Relaxed structures: GaAs0.5Sb0.5/Al0.8125Ga0.1875As0.8125Sb0.1875 on InP(001)

Each layer is strained to the substrate's lattice, and an alloy is one quasirandom cell.

A superlattice of the two layers (Al20As33Ga28Sb15), relaxed in r2SCAN:
96
Lattice="8.3226 0 0 0 8.3226 0 0 0 34.4976" pbc="T T T"
Ga 8.256 4.125 0.692
Ga 8.285 0.032 0.786
Ga 4.256 4.055 0.8
Ga 4.195 0.081 0.893
As 2.047 0.04 2.194
As 6.275 0.031 2.239
Sb 2.059 4.134 2.238
As 6.288 4.123 2.193
Ga 6.315 6.236 3.544
Ga 6.28 2.08 3.641
Ga 1.992 6.365 3.632
Ga 2.056 1.971 3.731
As 4.196 2.039 5.041
As 8.287 6.277 5.035
As 8.298 2.05 5.083
Sb 4.182 6.266 5.086
Ga 8.319 4.17 6.385
Ga 4.161 4.031 6.483
Ga 8.23 8.32 6.487
Ga 4.272 0.114 6.584
Sb 2.059 0.033 8.023
As 6.282 0.043 8.003
Sb 2.047 4.123 8.014
Sb 6.272 4.136 8.012
Ga 6.243 6.364 9.427
Ga 6.346 1.975 9.538
Ga 2.086 6.237 9.541
Ga 1.962 2.08 9.652
As 8.278 2.041 11.069
Sb 4.189 2.051 11.068
Sb 4.202 6.279 11.066
Sb 8.288 6.268 11.056
Ga 8.204 4.051 12.487
Ga 0.002 0.098 12.592
Ga 4.296 4.163 12.594
Ga 4.15 0.005 12.698
As 2.043 0.039 14.045
As 6.272 0.028 13.995
Sb 2.054 4.143 13.976
As 6.285 4.131 14.038
Ga 6.243 2.044 15.438
Ga 1.955 6.326 15.438
Ga 6.346 6.273 15.352
Ga 2.083 2.021 15.526
As 8.291 2.055 16.849
Sb 4.181 6.267 16.847
As 4.194 2.044 16.884
As 8.282 6.278 16.888
Al 8.223 4.138 18.185
Al 8.301 0.036 18.28
Al 4.274 4.06 18.295
Al 4.172 0.09 18.389
As 2.038 0.05 19.712
As 6.276 0.041 19.702
Sb 2.048 4.133 19.709
As 6.288 4.126 19.723
Ga 6.317 6.272 21.043
Al 6.273 2.055 21.149
Al 1.962 6.351 21.127
Al 2.051 1.992 21.25
As 4.196 2.036 22.555
As 8.288 2.048 22.604
Sb 4.179 6.267 22.553
As 8.278 6.279 22.564
Al 8.221 4.17 23.911
Al 4.273 4.053 23.975
Al 8.297 8.321 24.014
Al 4.18 0.089 24.081
As 2.064 0.019 25.42
As 6.255 0.018 25.418
As 6.262 4.145 25.426
Sb 2.07 4.15 25.412
Al 6.258 2.058 26.811
Ga 6.241 6.27 26.794
Al 2.067 1.986 26.913
Ga 2.084 6.328 26.873
As 4.197 2.047 28.222
As 8.287 2.046 28.222
As 4.192 6.273 28.224
As 8.294 6.273 28.225
Al 8.228 4.147 29.533
Al 4.262 4.164 29.549
Al 8.298 0.013 29.631
Al 4.188 8.318 29.644
As 2.069 0.02 31.003
As 6.254 0.01 31.015
As 6.257 4.146 31.014
Sb 2.073 4.152 31.02
Al 6.238 2.058 32.424
Ga 6.323 6.258 32.373
Al 2.091 1.98 32.522
Al 1.967 6.353 32.453
As 8.293 2.045 33.821
As 4.197 2.037 33.871
Sb 4.183 6.261 33.883
As 8.283 6.271 33.877
